Relaxed structures from a DFT study of the gas-phase reaction HfCp2Cl2 + SiH(NH2)3 → HfHCp2Cl + SiCl(NH2)3; second reactant: a molecular model of a hydride on nitride, surface modeled: silicon nitride

They can include metastable forms and fragments. Learned potentials proposed many of the starting structures.

The reactants' complex (10 C, 2 Cl, 17 H, 1 Hf, 3 N and 1 Si atoms, singlet), relaxed in ωB97X-D3(BJ):
34
pbc="F F F"
Hf -0.287 -0.658 0.026
C -1.409 -1.047 -2.156
H -2.477 -1.262 -2.127
C -0.829 0.242 -2.267
H -1.378 1.179 -2.304
C 0.574 0.1 -2.22
H 1.308 0.904 -2.25
C 0.869 -1.292 -2.144
H 1.862 -1.729 -2.086
C -0.348 -1.995 -2.118
H -0.45 -3.077 -2.072
C -1.19 -1.355 2.288
H -1.461 -0.574 2.998
C 0.071 -1.969 2.152
H 0.967 -1.741 2.726
C 0.001 -2.89 1.074
H 0.824 -3.499 0.704
C -1.334 -2.88 0.587
H -1.733 -3.499 -0.214
C -2.063 -1.923 1.319
H -3.101 -1.644 1.157
Cl -2.328 0.887 0.264
Cl 2.268 -0.748 0.44
N 0.368 1.332 1.125
H -0.456 1.558 1.676
H 1.14 1.083 1.738
Si 0.814 2.766 0.149
H -0.121 2.794 -0.993
N 2.468 2.514 -0.145
H 3.041 3.203 -0.603
H 2.85 1.578 -0.167
N 0.601 4.265 0.927
H -0.255 4.79 0.844
H 1.194 4.589 1.673
